Relaxed structures from a DFT study of these cases:
- a 2-atom Pt cluster on a free monolayer of MoS2, with one top S in 16 missing
- a single Pt adatom on a free monolayer of MoS2, with one top S in 16 missing
- a 3-atom Pt cluster on a free monolayer of MoS2, with one top S in 16 missing
- a 4-atom Pt cluster on a free monolayer of MoS2, with one top S in 16 missing
- a 5-atom Pt cluster on a free monolayer of MoS2, with one top S in 16 missing
- a 6-atom Pt cluster on a free monolayer of MoS2, with one top S in 16 missing

They can include metastable forms and reference structures, such as a clean host or a free molecule. Learned potentials proposed many of the starting structures, and made any amorphous part.

A slab (Mo16Pt5S31, net moment 2 μB), relaxed in rev-vdW-DF2 with the first atom held:
52
Lattice="12.6927 0 0 -6.3464 10.9922 0 0 0 21.7" pbc="T T F"
S 1.587 0.916 2.052
S 4.763 0.928 2.01
S 7.951 0.91 2.021
S 11.124 0.914 2.029
S 3.17 3.641 2.049
S 6.346 3.644 2.024
S 9.544 3.64 2.039
S -1.567 6.363 2.024
S 1.579 6.37 2.025
S 4.752 6.37 2.006
S 7.922 6.365 1.989
S 0.022 9.128 1.993
S 3.174 9.145 1.986
S -3.176 9.152 2.008
S 6.34 9.153 2.032
S 0 3.634 2.068
Mo -3.166 7.285 3.546
Mo 6.333 7.303 3.543
Mo 0.003 1.805 3.638
Mo 3.186 1.813 3.618
Mo 6.357 1.815 3.589
Mo 9.534 1.81 3.605
Mo 7.938 4.54 3.584
Mo -1.582 4.561 3.626
Mo 1.589 4.559 3.622
Mo 4.763 4.55 3.608
Mo 0.002 7.309 3.588
Mo 3.164 7.317 3.57
Mo -4.771 10.078 3.572
Mo -1.543 10.078 3.553
Mo 1.594 10.056 3.568
Mo 4.739 10.059 3.564
S 4.756 6.44 5.136
S 7.919 6.414 5.112
S 0.016 9.149 5.14
S 3.191 9.144 5.133
S -3.107 9.154 5.056
S 11.12 0.841 5.171
S 1.61 0.893 5.229
S 4.788 0.889 5.154
S 7.941 0.886 5.153
S 3.184 3.646 5.186
S 6.357 3.634 5.166
S 9.517 3.635 5.178
S 0.002 3.65 5.196
S -1.584 6.444 5.195
S 1.59 6.408 5.161
Pt 6.307 9.089 5.454
Pt -4.228 10.132 6.791
Pt -2.417 8.117 6.973
Pt 5.208 7.299 7.138
Pt 7.766 7.502 7.133

A slab (Mo16Pt5S31), relaxed in PBEsol with the first atom held:
52
Lattice="12.6927 0 0 -6.3464 10.9922 0 0 0 21.7" pbc="T T F"
S 1.587 0.916 2.052
S 11.104 0.953 2.032
S -1.556 6.41 2.029
S -3.164 9.187 2.025
S -0.005 9.172 2.041
S 4.762 0.93 2.063
S 7.93 0.944 2.054
S 0.01 3.669 2.057
S 3.173 3.658 2.06
S 6.359 3.671 2.07
S 9.517 3.675 2.064
S 1.6 6.416 2.052
S 4.764 6.403 2.071
S 7.935 6.4 2.056
S 3.162 9.173 2.052
S 6.357 9.171 2.069
Mo -0.001 1.837 3.605
Mo 3.165 1.83 3.609
Mo 6.348 1.842 3.615
Mo 9.524 1.845 3.608
Mo 4.761 4.549 3.615
Mo -1.577 4.591 3.599
Mo 1.592 4.588 3.606
Mo 7.944 4.576 3.632
Mo -3.136 7.347 3.561
Mo 0.012 7.335 3.59
Mo 3.165 7.337 3.61
Mo 6.366 7.345 3.587
Mo -4.747 10.071 3.592
Mo -1.584 10.082 3.597
Mo 1.563 10.107 3.593
Mo 4.764 10.12 3.557
S 1.563 0.874 5.145
S 11.12 0.899 5.146
S 0.005 3.673 5.149
S -1.573 6.429 5.132
S 4.764 6.4 5.109
S 7.997 6.477 5.118
S -3.19 9.15 5.139
S -0.005 9.168 5.142
S 3.186 9.235 5.108
S 4.754 0.914 5.154
S 7.933 0.928 5.156
S 3.161 3.65 5.161
S 6.351 3.658 5.17
S 9.544 3.667 5.162
S 1.584 6.422 5.152
Pt 6.323 9.153 5.473
Pt 7.649 7.493 7.051
Pt 4.211 9.417 7.055
Pt 5.16 7.08 7.16
Pt 6.142 8.837 8.662

A slab (Mo16Pt5S31), relaxed in rev-vdW-DF2 with the first atom held:
52
Lattice="12.6927 0 0 -6.3464 10.9922 0 0 0 21.7" pbc="T T F"
S 1.587 0.916 2.052
S 11.105 0.951 2.036
S -1.561 6.416 2.042
S -3.164 9.187 2.032
S 0.001 9.172 2.047
S 4.763 0.932 2.063
S 7.932 0.943 2.056
S 0.008 3.677 2.061
S 3.167 3.659 2.056
S 6.364 3.672 2.067
S 9.519 3.684 2.069
S 1.596 6.419 2.057
S 4.77 6.411 2.074
S 7.932 6.412 2.067
S 3.168 9.178 2.054
S 6.356 9.173 2.076
Mo 0.001 1.841 3.624
Mo 3.166 1.832 3.628
Mo 6.351 1.844 3.635
Mo 9.524 1.85 3.627
Mo 4.76 4.548 3.624
Mo -1.578 4.595 3.627
Mo 1.593 4.591 3.629
Mo 0.012 7.339 3.62
Mo 3.166 7.339 3.63
Mo -3.14 7.353 3.596
Mo 6.363 7.351 3.622
Mo -4.745 10.072 3.616
Mo -1.58 10.086 3.617
Mo 1.569 10.108 3.617
Mo 4.765 10.122 3.586
Mo 7.942 4.582 3.654
S 4.756 6.386 5.146
S 1.564 0.88 5.186
S 4.757 0.918 5.194
S 7.936 0.933 5.198
S 11.122 0.911 5.185
S 0.006 3.674 5.193
S 3.166 3.653 5.198
S 6.348 3.663 5.208
S 9.539 3.67 5.206
S -1.573 6.432 5.183
S 1.588 6.425 5.197
S 7.988 6.478 5.172
S -3.182 9.163 5.181
S -0.001 9.175 5.188
S 3.191 9.228 5.154
Pt 6.321 9.165 5.523
Pt 7.59 7.462 7.152
Pt 4.208 9.353 7.15
Pt 5.092 6.965 7.266
Pt 6.065 8.709 8.842

A slab (Mo16Pt6S31, net moment 2 μB), relaxed in r2SCAN+rVV10 with the first atom held:
53
Lattice="12.6927 0 0 -6.3464 10.9922 0 0 0 21.7" pbc="T T F"
S 1.587 0.916 2.052
S 11.091 0.938 2.034
S -1.573 6.379 2.031
S 0.032 9.143 2.046
S 3.17 9.146 2.02
S -3.163 9.157 2.02
S 7.93 0.932 2.074
S 4.765 0.952 2.079
S 0.003 3.657 2.064
S 3.178 3.662 2.08
S 6.352 3.664 2.1
S 9.501 3.668 2.08
S 1.594 6.387 2.054
S 4.756 6.386 2.055
S 7.909 6.385 2.063
S 6.333 9.154 2.066
Mo -0.009 1.821 3.614
Mo 3.15 1.839 3.634
Mo 9.522 1.838 3.625
Mo -1.586 4.568 3.619
Mo 1.588 4.571 3.627
Mo 4.757 4.576 3.648
Mo -3.161 7.293 3.574
Mo 0.007 7.298 3.601
Mo 3.178 7.322 3.608
Mo 6.319 7.32 3.599
Mo -4.763 10.079 3.581
Mo -1.552 10.079 3.575
Mo 1.616 10.072 3.603
Mo 4.734 10.09 3.565
Mo 6.357 1.845 3.654
Mo 7.925 4.58 3.658
S -3.127 9.12 5.025
S 0.05 9.143 5.144
S 1.537 0.863 5.204
S 4.73 0.931 5.171
S 7.955 0.903 5.185
S 11.119 0.875 5.156
S -0.005 3.65 5.176
S 3.161 3.664 5.199
S 6.345 3.672 5.217
S 9.531 3.661 5.194
S -1.586 6.399 5.16
S 1.59 6.409 5.168
S 4.762 6.449 5.177
S 7.906 6.485 5.214
S 3.229 9.157 5.155
Pt 6.33 9.188 5.445
Pt 7.719 7.816 7.126
Pt -4.875 10.55 7.149
Pt -0.347 9.781 7.182
Pt 4.107 0.653 7.265
Pt -2.768 9.057 7.279

A slab (Mo16Pt6S31), relaxed in r2SCAN+rVV10 with the first atom held:
53
Lattice="12.6927 0 0 -6.3464 10.9922 0 0 0 21.7" pbc="T T F"
S 1.587 0.916 2.052
S 4.757 0.938 2.035
S 7.936 0.928 2.023
S 11.107 0.932 2.008
S 0.006 3.662 2.029
S 3.149 3.665 2.045
S 6.329 3.666 2.023
S 9.505 3.661 2.011
S 4.718 6.396 1.991
S 7.918 6.413 2.018
S 3.176 9.16 2.001
S 6.349 9.174 2.045
S -1.588 6.427 2.08
S 1.551 6.42 2.072
S -3.169 9.194 2.077
S 0.014 9.156 2.067
Mo 6.29 7.312 3.535
Mo -0.012 1.835 3.594
Mo 3.174 1.843 3.612
Mo 6.345 1.847 3.589
Mo 9.521 1.841 3.578
Mo -1.605 4.542 3.578
Mo 1.573 4.577 3.612
Mo 4.742 4.585 3.584
Mo 7.916 4.568 3.575
Mo -3.202 7.335 3.614
Mo 0.003 7.34 3.631
Mo 3.17 7.336 3.584
Mo -4.78 10.1 3.599
Mo -1.548 10.125 3.613
Mo 1.629 10.097 3.578
Mo 4.751 10.085 3.552
S 7.951 0.937 5.136
S 11.118 0.879 5.129
S 6.336 3.676 5.141
S -1.69 6.314 5.138
S 4.757 6.446 5.125
S 7.827 6.439 5.107
S 3.243 9.167 5.132
S 1.568 0.95 5.189
S 4.772 0.958 5.163
S -0.023 3.656 5.15
S 3.175 3.676 5.16
S 9.495 3.661 5.15
S 1.64 6.389 5.216
S -3.106 9.22 5.155
S 0.072 9.299 5.196
Pt 6.339 9.088 5.454
Pt -0.21 7.417 6.478
Pt -4.374 10.29 6.769
Pt 7.988 7.558 6.984
Pt -2.426 5.991 7.181
Pt -2.365 8.687 7.25

A slab (Mo16Pt6S31, net moment 2 μB), relaxed in r2SCAN+rVV10 with the first atom held:
53
Lattice="12.6927 0 0 -6.3464 10.9922 0 0 0 21.7" pbc="T T F"
S 1.587 0.916 2.052
S 11.065 0.916 1.992
S 9.497 3.636 2.031
S 7.915 6.353 2.014
S 6.323 9.133 2.034
S 4.725 0.865 2.116
S 7.875 0.867 2.073
S 3.155 3.623 2.105
S 6.3 3.605 2.076
S 0 3.658 2.051
S -1.576 6.379 2.051
S 1.58 6.383 2.107
S 4.711 6.355 2.08
S -3.156 9.122 2.059
S -0.036 9.127 2.106
S 3.105 9.102 2.07
Mo 4.71 10.078 3.531
Mo -0.043 1.816 3.583
Mo 9.486 1.808 3.583
Mo -1.604 4.547 3.601
Mo 7.91 4.527 3.594
Mo -3.188 7.261 3.587
Mo 6.331 7.277 3.556
Mo -4.772 10.052 3.555
Mo 3.151 1.802 3.671
Mo 6.317 1.788 3.65
Mo 1.568 4.548 3.65
Mo 4.744 4.527 3.658
Mo -0.018 7.29 3.651
Mo 3.163 7.293 3.673
Mo -1.606 10.028 3.678
Mo 1.547 10.045 3.654
S 11.071 0.883 5.114
S 7.908 6.366 5.13
S 1.492 0.855 5.158
S 4.735 0.879 5.225
S 7.927 0.897 5.186
S -0.042 3.622 5.17
S 3.148 3.632 5.219
S 6.347 3.624 5.193
S 9.499 3.626 5.151
S -1.621 6.359 5.171
S 1.565 6.375 5.216
S 4.82 6.388 5.199
S -3.27 9.052 5.17
S -0.019 9.113 5.224
S 3.206 9.174 5.178
Pt 6.311 9.182 5.346
Pt 0.813 0.007 7.125
Pt 5.748 7.234 7.099
Pt -4.446 8.688 7.089
Pt 4.293 9.337 7.137
Pt 6.282 9.21 8.771

A slab (Mo16Pt6S31, net moment 2 μB), relaxed in r2SCAN+rVV10 with the first atom held:
53
Lattice="12.6927 0 0 -6.3464 10.9922 0 0 0 21.7" pbc="T T F"
S 1.587 0.916 2.052
S 11.068 0.904 2.003
S 9.511 3.627 2.026
S 0.006 3.665 2.047
S 7.937 6.35 1.99
S 6.336 9.123 2.03
S 4.725 0.881 2.118
S 7.882 0.878 2.076
S 3.15 3.621 2.107
S 6.299 3.606 2.071
S -1.567 6.386 2.051
S 1.583 6.39 2.11
S 4.699 6.354 2.07
S -3.149 9.13 2.055
S -0.024 9.134 2.105
S 3.119 9.118 2.078
Mo 6.348 7.252 3.53
Mo 4.733 10.06 3.547
Mo -0.04 1.822 3.577
Mo 9.491 1.809 3.592
Mo 7.921 4.531 3.578
Mo -1.598 4.551 3.598
Mo -3.182 7.267 3.585
Mo -4.767 10.047 3.555
Mo 3.144 1.804 3.678
Mo 6.32 1.798 3.653
Mo 4.74 4.53 3.653
Mo 1.571 4.553 3.653
Mo -0.012 7.298 3.652
Mo 3.164 7.309 3.674
Mo -1.599 10.041 3.672
Mo 1.556 10.057 3.655
S 11.086 0.891 5.119
S 9.499 3.637 5.146
S 7.911 6.364 5.111
S 1.462 0.853 5.167
S 4.737 0.884 5.225
S 7.928 0.904 5.19
S -0.039 3.626 5.167
S 3.151 3.638 5.221
S 6.354 3.641 5.185
S -1.618 6.364 5.17
S 1.571 6.384 5.217
S 4.82 6.402 5.176
S -3.251 9.077 5.16
S -0.015 9.125 5.222
S 3.21 9.199 5.197
Pt 6.359 9.094 5.342
Pt 0.547 0.019 7.082
Pt 5.53 7.237 7.134
Pt -4.337 8.916 7.124
Pt 4.377 9.518 7.12
Pt 6.373 9.05 8.777

A slab (Mo16Pt6S31, net moment 2 μB), relaxed in r2SCAN+rVV10 with the first atom held:
53
Lattice="12.6927 0 0 -6.3464 10.9922 0 0 0 21.7" pbc="T T F"
S 1.587 0.916 2.052
S -0.04 3.674 2.045
S 4.725 6.404 2.023
S 7.934 6.39 2.041
S 3.116 9.163 2.041
S 4.771 0.9 2.089
S 7.932 0.919 2.091
S 11.067 0.921 2.064
S 9.503 3.646 2.083
S 3.156 3.681 2.062
S 6.337 3.663 2.07
S -1.614 6.412 2.076
S 1.544 6.423 2.052
S 6.315 9.148 2.062
S -3.183 9.151 2.061
S -0.031 9.161 2.083
Mo -0.034 1.846 3.6
Mo 6.356 1.843 3.637
Mo 3.187 1.851 3.607
Mo -1.613 4.58 3.63
Mo 1.54 4.591 3.599
Mo 4.75 4.599 3.615
Mo 7.925 4.577 3.626
Mo -3.2 7.327 3.633
Mo -0.028 7.328 3.632
Mo 3.145 7.33 3.602
Mo 6.325 7.295 3.562
Mo -4.768 10.043 3.59
Mo -1.613 10.047 3.646
Mo 1.558 10.072 3.638
Mo 4.702 10.06 3.581
Mo 9.509 1.828 3.659
S 1.575 0.919 5.053
S 11.147 0.848 5.22
S 4.784 0.902 5.164
S 7.926 0.909 5.207
S -0.028 3.666 5.171
S 3.135 3.725 5.158
S 6.336 3.686 5.183
S 9.504 3.672 5.2
S -1.614 6.409 5.189
S 1.567 6.412 5.167
S 7.882 6.438 5.161
S 4.763 6.464 5.152
S -3.263 9.132 5.241
S -0.019 9.145 5.202
S 3.176 9.144 5.163
Pt 6.304 9.141 5.413
Pt 5.879 10.976 7.14
Pt 1.96 0.948 7.249
Pt -4.613 9.437 7.248
Pt 3.149 3.18 7.311
Pt 4.532 1.037 7.37

A slab (Mo16Pt6S31), relaxed in r2SCAN+rVV10 with the first atom held:
53
Lattice="12.6927 0 0 -6.3464 10.9922 0 0 0 21.7" pbc="T T F"
S 1.587 0.916 2.052
S 11.121 0.927 2.016
S 4.746 0.964 1.984
S 7.923 0.953 1.968
S 0.026 3.676 1.999
S 3.19 3.686 2.031
S 6.324 3.698 1.984
S 9.532 3.688 1.96
S -1.575 6.436 2.005
S 1.617 6.431 2
S 7.908 6.468 2.025
S -3.207 9.2 2.023
S 0.012 9.184 1.96
S 3.198 9.188 2.016
S 4.789 6.459 2.055
S 6.335 9.196 2.15
Mo 6.342 1.865 3.542
Mo 9.504 1.869 3.529
Mo -1.575 4.586 3.537
Mo 7.94 4.575 3.52
Mo 0.028 7.361 3.537
Mo -1.554 10.119 3.52
Mo 1.573 10.118 3.529
Mo -0.001 1.867 3.585
Mo 3.188 1.855 3.59
Mo 1.597 4.605 3.571
Mo 4.774 4.603 3.591
Mo -3.149 7.346 3.57
Mo 3.17 7.358 3.586
Mo 6.343 7.353 3.634
Mo -4.755 10.114 3.63
Mo 4.722 10.129 3.596
S 4.787 0.935 5.112
S 7.928 0.95 5.089
S 11.076 1.04 5.144
S 0.004 3.708 5.12
S 3.18 3.691 5.138
S 6.371 3.677 5.113
S 9.518 3.683 5.085
S -1.512 6.401 5.114
S 1.577 6.434 5.121
S 7.969 6.368 5.069
S -3.094 9.2 5.069
S 0.009 9.199 5.085
S 3.077 9.172 5.144
S 1.562 0.983 5.179
S 4.716 6.446 5.183
Pt 4.973 9.986 6.226
Pt 6.219 7.808 6.376
Pt -5.209 9.992 6.376
Pt 8.324 6.531 7.195
Pt -3.03 8.842 7.203
Pt -1.79 6.574 7.258

A slab (Mo16Pt6S31), relaxed in r2SCAN+rVV10 with the first atom held:
53
Lattice="12.6927 0 0 -6.3464 10.9922 0 0 0 21.7" pbc="T T F"
S 1.587 0.916 2.052
S 4.781 0.87 2.132
S 11.067 0.917 2.117
S 3.152 3.638 2.084
S 6.36 3.607 2.132
S -0.041 3.665 2.112
S 1.529 6.384 2.111
S 4.734 6.356 2.059
S 7.944 6.356 2.138
S -3.147 9.112 2.134
S 3.119 9.13 2.119
S 6.325 9.136 2.092
S 7.935 0.87 2.18
S 9.503 3.625 2.169
S -1.618 6.388 2.173
S -0.003 9.132 2.172
Mo 0.006 1.823 3.642
Mo 3.17 1.812 3.639
Mo 4.742 4.532 3.641
Mo 3.149 7.264 3.64
Mo 6.315 7.274 3.605
Mo -4.754 10.08 3.594
Mo 4.735 10.052 3.62
Mo 6.34 1.794 3.71
Mo 9.507 1.806 3.737
Mo 7.913 4.531 3.717
Mo -1.607 4.553 3.716
Mo 1.565 4.551 3.659
Mo -3.202 7.302 3.734
Mo -0.022 7.296 3.717
Mo 1.572 10.034 3.742
Mo -1.585 10.053 3.717
S 1.587 0.892 5.17
S 4.728 0.906 5.245
S 11.178 0.859 5.225
S 0.005 3.627 5.23
S 3.159 3.631 5.204
S 6.303 3.633 5.246
S 1.586 6.363 5.23
S 4.742 6.363 5.173
S 3.235 9.051 5.232
S -3.249 9.189 5.241
S 7.919 0.884 5.286
S 9.505 3.637 5.285
S -1.611 6.383 5.28
S 7.831 6.4 5.25
S -0.018 9.122 5.287
Pt 6.334 9.156 5.406
Pt 11.91 0.013 7.183
Pt 6.997 7.25 7.183
Pt 4.39 8.739 7.168
Pt -4.35 9.42 7.195
Pt 6.359 9.173 8.842

A slab (Mo16Pt6S31, net moment 2 μB), relaxed in PBEsol with the first atom held:
53
Lattice="12.6927 0 0 -6.3464 10.9922 0 0 0 21.7" pbc="T T F"
S 1.587 0.916 2.052
S -0.045 3.677 2.024
S 1.541 6.423 2.034
S 4.721 6.401 2.005
S 7.929 6.384 2.023
S 3.115 9.166 2.031
S 4.769 0.896 2.09
S 7.928 0.916 2.087
S 11.06 0.915 2.054
S 9.498 3.636 2.069
S 3.153 3.675 2.057
S 6.335 3.653 2.061
S -1.616 6.408 2.055
S 6.314 9.147 2.052
S -3.185 9.153 2.052
S -0.031 9.162 2.071
Mo 6.319 7.29 3.538
Mo 3.185 1.849 3.599
Mo 6.353 1.837 3.629
Mo 9.507 1.823 3.644
Mo -0.043 1.854 3.575
Mo -1.617 4.579 3.604
Mo 1.532 4.593 3.576
Mo 4.748 4.6 3.593
Mo 7.921 4.573 3.604
Mo -3.203 7.32 3.603
Mo -0.031 7.325 3.605
Mo 3.142 7.327 3.577
Mo -4.774 10.04 3.579
Mo -1.614 10.041 3.633
Mo 1.557 10.068 3.623
Mo 4.705 10.055 3.567
S 1.553 0.927 5.028
S -0.034 3.672 5.138
S 3.138 3.739 5.131
S 1.562 6.412 5.133
S 7.878 6.438 5.125
S 4.759 6.467 5.12
S 3.179 9.134 5.136
S 11.153 0.844 5.191
S 4.786 0.883 5.153
S 7.926 0.903 5.186
S 6.331 3.689 5.156
S 9.501 3.673 5.169
S -1.618 6.407 5.152
S -3.265 9.117 5.207
S -0.018 9.135 5.175
Pt 6.312 9.128 5.402
Pt 12.314 0.038 7.067
Pt -4.508 9.488 7.142
Pt 2.016 1.025 7.183
Pt 3.363 3.139 7.206
Pt 4.571 0.858 7.349

A slab (Mo16Pt6S31, net moment 2 μB), relaxed in rev-vdW-DF2 with the first atom held:
53
Lattice="12.6927 0 0 -6.3464 10.9922 0 0 0 21.7" pbc="T T F"
S 1.587 0.916 2.052
S -0.041 3.676 2.034
S 1.547 6.425 2.045
S 4.726 6.406 2.022
S 7.927 6.393 2.036
S 3.121 9.167 2.039
S 4.768 0.903 2.085
S 7.928 0.921 2.087
S 11.066 0.919 2.057
S 9.499 3.646 2.073
S 3.154 3.678 2.063
S 6.334 3.662 2.067
S -1.614 6.412 2.063
S -3.185 9.155 2.053
S -0.027 9.164 2.073
S 6.315 9.151 2.062
Mo 3.185 1.848 3.621
Mo 6.353 1.843 3.648
Mo -0.037 1.851 3.603
Mo -1.615 4.581 3.63
Mo 1.535 4.594 3.604
Mo 4.748 4.6 3.624
Mo 7.923 4.578 3.631
Mo -3.2 7.327 3.631
Mo -0.028 7.329 3.632
Mo 3.146 7.332 3.61
Mo 6.323 7.3 3.575
Mo -4.77 10.044 3.604
Mo -1.611 10.048 3.649
Mo 1.558 10.074 3.644
Mo 4.707 10.063 3.595
Mo 9.508 1.83 3.662
S 1.565 0.92 5.077
S 4.786 0.891 5.189
S 7.927 0.909 5.225
S 11.148 0.857 5.234
S -0.032 3.671 5.185
S 3.133 3.731 5.178
S 6.335 3.689 5.202
S 9.503 3.674 5.214
S -1.615 6.41 5.199
S 1.563 6.415 5.182
S 7.885 6.439 5.176
S 4.76 6.466 5.174
S -3.256 9.127 5.249
S -0.018 9.143 5.216
S 3.177 9.145 5.183
Pt 6.311 9.145 5.455
Pt 12.265 0.011 7.186
Pt 2.028 0.958 7.277
Pt 3.316 3.148 7.297
Pt -4.575 9.429 7.292
Pt 4.613 0.894 7.428

A slab (Mo16Pt6S31), relaxed in PBEsol with the first atom held:
53
Lattice="12.6927 0 0 -6.3464 10.9922 0 0 0 21.7" pbc="T T F"
S 1.587 0.916 2.052
S 4.778 0.865 2.141
S 11.057 0.922 2.116
S 3.148 3.634 2.089
S 6.357 3.603 2.141
S -0.048 3.667 2.111
S 4.727 6.347 2.057
S 7.946 6.35 2.144
S 1.519 6.381 2.11
S -3.147 9.104 2.14
S 3.105 9.129 2.116
S 6.317 9.134 2.085
S 7.93 0.867 2.188
S 9.495 3.621 2.177
S -1.628 6.388 2.18
S -0.01 9.132 2.178
Mo 0.003 1.822 3.631
Mo 3.165 1.809 3.637
Mo 4.736 4.53 3.639
Mo 3.143 7.259 3.628
Mo 6.307 7.271 3.59
Mo -4.76 10.078 3.581
Mo 4.725 10.051 3.604
Mo 6.335 1.79 3.711
Mo 9.503 1.803 3.738
Mo 1.56 4.549 3.651
Mo 7.907 4.529 3.72
Mo -1.612 4.55 3.712
Mo -3.211 7.3 3.738
Mo -0.027 7.293 3.711
Mo 1.566 10.03 3.742
Mo -1.593 10.05 3.719
S 1.576 0.881 5.158
S 4.72 0.904 5.237
S 11.185 0.854 5.205
S 0.003 3.623 5.213
S 3.152 3.63 5.192
S 6.294 3.632 5.238
S 1.583 6.36 5.213
S 4.742 6.37 5.162
S 7.809 6.404 5.241
S 3.238 9.041 5.21
S -3.268 9.193 5.232
S 7.914 0.88 5.278
S 9.501 3.635 5.275
S -1.61 6.378 5.266
S -0.024 9.117 5.276
Pt 6.319 9.156 5.385
Pt 4.382 8.739 7.138
Pt 11.927 0.008 7.15
Pt 6.941 7.256 7.15
Pt -4.395 9.443 7.16
Pt 6.334 9.165 8.806

A slab (Mo16Pt6S31), relaxed in rev-vdW-DF2 with the first atom held:
53
Lattice="12.6927 0 0 -6.3464 10.9922 0 0 0 21.7" pbc="T T F"
S 1.587 0.916 2.052
S 4.78 0.873 2.132
S 11.065 0.923 2.113
S 3.15 3.641 2.083
S 6.36 3.61 2.133
S -0.043 3.671 2.109
S 1.527 6.388 2.106
S 4.733 6.359 2.056
S 7.943 6.361 2.137
S -3.151 9.115 2.134
S 3.118 9.136 2.113
S 6.322 9.14 2.089
S 7.934 0.875 2.177
S 9.5 3.63 2.168
S -1.623 6.394 2.173
S -0.008 9.136 2.168
Mo 0.005 1.827 3.649
Mo 3.147 7.269 3.646
Mo 6.313 7.28 3.615
Mo -4.759 10.081 3.607
Mo 4.733 10.057 3.629
Mo 3.169 1.815 3.651
Mo 6.34 1.797 3.723
Mo 9.506 1.81 3.747
Mo 4.741 4.536 3.652
Mo 7.911 4.537 3.73
Mo -1.608 4.557 3.725
Mo 1.564 4.556 3.668
Mo -3.207 7.307 3.748
Mo -0.023 7.301 3.724
Mo 1.569 10.038 3.748
Mo -1.589 10.057 3.728
S 1.583 0.893 5.192
S 11.18 0.866 5.242
S 0.005 3.632 5.25
S 3.157 3.636 5.227
S 1.585 6.368 5.248
S 4.741 6.37 5.193
S 3.232 9.054 5.245
S 4.726 0.91 5.269
S 7.921 0.883 5.31
S 6.301 3.637 5.27
S 9.504 3.642 5.307
S -1.608 6.387 5.299
S 7.82 6.407 5.274
S -0.019 9.126 5.307
S -3.254 9.196 5.264
Pt 6.322 9.161 5.442
Pt 11.924 0.037 7.226
Pt 6.963 7.244 7.23
Pt 4.365 8.754 7.219
Pt -4.364 9.446 7.234
Pt 6.343 9.178 8.894
